Relaxed structures: In0.5625Ga0.4375As/In0.4375Al0.5625As0.5P0.5 on InP(001)

Each layer is strained to the substrate's lattice, and an alloy is one quasirandom cell.

A superlattice of the two layers (Al13As36Ga11In24P12), relaxed in r2SCAN:
96
Lattice="8.3226 0 0 0 8.3226 0 0 0 34.4646" pbc="T T T"
In 8.269 0.009 0.793
In 4.211 0.053 0.828
Ga 4.205 4.124 0.829
In 8.288 4.158 0.764
As 2.163 4.208 2.197
As 6.17 4.149 2.314
As 2.07 8.254 2.329
As 6.25 0.016 2.466
Ga 2.095 6.182 3.667
Ga 6.227 6.19 3.721
In 2.083 2.121 3.775
Ga 6.236 2.138 3.764
As 0.008 6.139 5.055
As 4.152 6.151 5.075
As 4.271 2.174 5.219
As 8.21 2.181 5.215
Ga 4.194 4.207 6.591
Ga 8.289 4.209 6.592
In 4.196 8.28 6.609
In 8.282 8.274 6.616
As 2.083 4.172 7.904
As 6.24 4.273 8.021
As 2.089 0.007 8.115
As 6.227 8.215 8.231
In 6.227 2.141 9.594
In 2.104 2.154 9.585
In 2.102 6.185 9.581
Ga 6.229 6.183 9.585
As 8.22 6.209 11
As 0.009 2.09 11.13
As 4.271 6.133 11.077
As 4.162 2.191 11.208
Ga 4.204 4.208 12.609
In 8.29 4.196 12.647
In 4.193 8.278 12.61
In 8.287 8.266 12.615
As 2.198 4.287 14.03
As 6.13 4.167 14.139
As 2.08 8.186 14.15
As 6.237 8.313 14.241
In 2.119 2.115 15.497
Ga 6.197 2.11 15.533
Ga 2.123 6.189 15.583
Ga 6.208 6.206 15.556
As 8.226 2.203 16.903
As 8.303 6.11 16.896
As 4.251 2.08 17.028
As 4.19 6.225 17.005
In 8.281 0.003 18.321
Al 4.201 8.319 18.35
Al 4.234 4.148 18.381
Al 8.239 4.143 18.391
As 2.087 4.15 19.632
As 2.18 0.002 19.713
P 6.223 4.07 19.742
As 6.136 0.082 19.836
Al 6.202 2.146 21.201
In 2.111 6.216 21.241
In 6.217 6.173 21.221
In 2.138 2.099 21.26
P 8.202 2.099 22.495
P 8.316 6.226 22.632
P 4.303 2.109 22.7
As 4.174 6.225 22.863
In 8.239 0.04 24
In 8.283 4.121 24.047
Al 4.246 0.097 24.064
Al 4.197 4.072 24.1
As 2.161 0.129 25.392
P 2.174 4.034 25.37
P 6.154 0.022 25.506
P 6.14 4.147 25.485
Al 6.19 6.231 26.727
Al 2.071 2.148 26.794
Al 6.239 2.101 26.763
In 2.135 6.187 26.77
P 8.302 2.19 28.008
As 8.199 6.142 28.129
As 4.171 2.096 28.15
As 4.293 6.233 28.283
Al 4.195 0.046 29.541
In 8.282 0.087 29.487
Al 8.232 4.071 29.484
Al 4.244 4.115 29.577
As 2.055 4.137 30.76
As 2.172 0.021 30.898
P 6.263 4.013 30.896
As 6.141 0.143 31.016
In 6.262 6.17 32.299
In 2.113 2.128 32.437
Al 6.222 2.162 32.434
In 2.066 6.197 32.371
P 8.22 2.083 33.748
P 8.297 6.248 33.795
P 4.272 2.207 33.862
As 4.195 6.134 33.895
